Relaxed structures: Fm-3m Cu(110) on Pnnm PtO2(010)

3 cells of Cu(110) on 2 of PtO2(010), with [1-1-2] along [100]; the film is strained by +3.0% and +2.0% in the plane and −1.5% along its normal. The learned potential PET-MAD placed the film on the substrate, for up to three pairs of terminations. DFT then relaxed up to 6 Å on each side of the interface, with the rest of the substrate held and the rest of the film rigid, and the same atoms of each slab alone.

The interface (Cu30O40Pt20), relaxed in r2SCAN+rVV10:
90
Lattice="0 4.5014 0 -6.3087 0 0 0 0 48" pbc="T T F"
O -3.156 2.664 6.875
O -0.002 2.664 6.875
Pt -4.734 2.214 7.964
Pt -1.58 2.214 7.964
O -3.157 1.612 9.047
O -0.003 1.612 9.047
O -4.733 3.913 9.012
O -1.579 3.913 9.012
Pt -3.156 0.003 10.178
Pt -0.002 0.003 10.178
O -4.733 0.632 11.261
O -1.579 0.632 11.261
O -3.155 2.891 11.347
O 0 2.891 11.347
Pt -4.731 2.251 12.424
Pt -1.577 2.251 12.424
O -3.154 1.621 13.508
O 0 1.621 13.508
O -4.731 3.872 13.601
O -1.577 3.872 13.601
Pt -3.154 0 14.686
Pt 0 0 14.686
O -4.731 0.629 15.771
O -1.577 0.629 15.771
O -3.154 2.88 15.864
O 0 2.88 15.864
Pt -4.731 2.251 16.948
Pt -1.577 2.251 16.948
O -3.154 1.621 18.033
O 0 1.621 18.033
O -4.731 3.872 18.126
O -1.577 3.872 18.126
Pt -3.154 0 19.211
Pt 0 0 19.211
O -4.731 0.629 20.296
O -1.577 0.629 20.296
O -3.154 2.88 20.389
O 0 2.88 20.389
Pt -4.731 2.251 21.473
Pt -1.577 2.251 21.473
O -3.154 1.621 22.558
O 0 1.621 22.558
O -4.731 3.872 22.651
O -1.577 3.872 22.651
Pt -3.154 0 23.728
Pt -6.308 4.501 23.727
O -4.73 0.632 24.808
O -1.575 0.631 24.806
O -6.307 2.874 24.886
O -3.154 2.888 24.898
Pt -4.735 2.261 25.979
Pt -1.572 2.261 25.972
O -6.308 1.64 27.052
O -3.148 1.648 27.085
O -4.74 3.829 27.179
O -1.587 3.831 27.178
Pt -3.181 4.295 28.316
Pt -6.305 4.354 28.291
Cu -2.61 2.187 29.197
O -4.756 0.588 29.395
O -1.595 0.571 29.412
Cu -5.213 2.388 29.952
Cu -1.004 3.48 30.418
Cu -5.211 4.501 31.298
Cu -1.146 1.347 31.402
Cu -3.202 2.955 31.431
Cu -5.369 2.26 32.508
Cu -3.239 0.722 32.626
Cu -1.145 3.703 32.731
Cu -5.344 0.004 33.796
Cu -1.149 1.468 33.858
Cu -3.279 2.976 33.86
Cu -3.264 0.731 35.094
Cu -5.368 2.244 35.054
Cu -1.151 3.731 35.123
Cu -1.159 1.486 36.316
Cu -3.262 2.986 36.316
Cu -5.364 4.487 36.316
Cu -3.26 0.734 37.537
Cu -5.363 2.235 37.537
Cu -1.158 3.735 37.537
Cu -1.156 1.483 38.746
Cu -3.259 2.983 38.746
Cu -5.361 4.484 38.746
Cu -3.26 0.729 40.043
Cu -5.363 2.229 40.043
Cu -1.157 3.73 40.043
Cu -1.158 1.478 41.131
Cu -3.261 2.979 41.131
Cu -5.364 4.479 41.131

The strained slab of Fm-3m Cu(110) alone (Cu30), relaxed in r2SCAN+rVV10:
30
Lattice="0 4.5014 0 -6.3087 0 0 0 0 24" pbc="T T F"
Cu -3.244 0.729 6.57
Cu -5.347 2.229 6.57
Cu -1.141 3.73 6.57
Cu -1.14 1.48 7.656
Cu -3.243 2.98 7.656
Cu -5.346 4.481 7.656
Cu -3.242 0.731 8.954
Cu -5.345 2.231 8.954
Cu -1.139 3.732 8.954
Cu -1.14 1.482 10.158
Cu -3.243 2.983 10.158
Cu -5.346 4.483 10.158
Cu -3.244 0.733 11.386
Cu -5.347 2.233 11.386
Cu -1.141 3.734 11.386
Cu -1.142 1.484 12.615
Cu -3.245 2.985 12.615
Cu -5.348 4.485 12.615
Cu -3.244 0.733 13.835
Cu -5.347 2.233 13.835
Cu -1.141 3.734 13.835
Cu -1.139 1.481 15.045
Cu -3.242 2.982 15.045
Cu -5.345 4.482 15.045
Cu -3.243 0.728 16.342
Cu -5.346 2.228 16.342
Cu -1.14 3.729 16.342
Cu -1.142 1.477 17.43
Cu -3.245 2.978 17.43
Cu -5.348 4.478 17.43
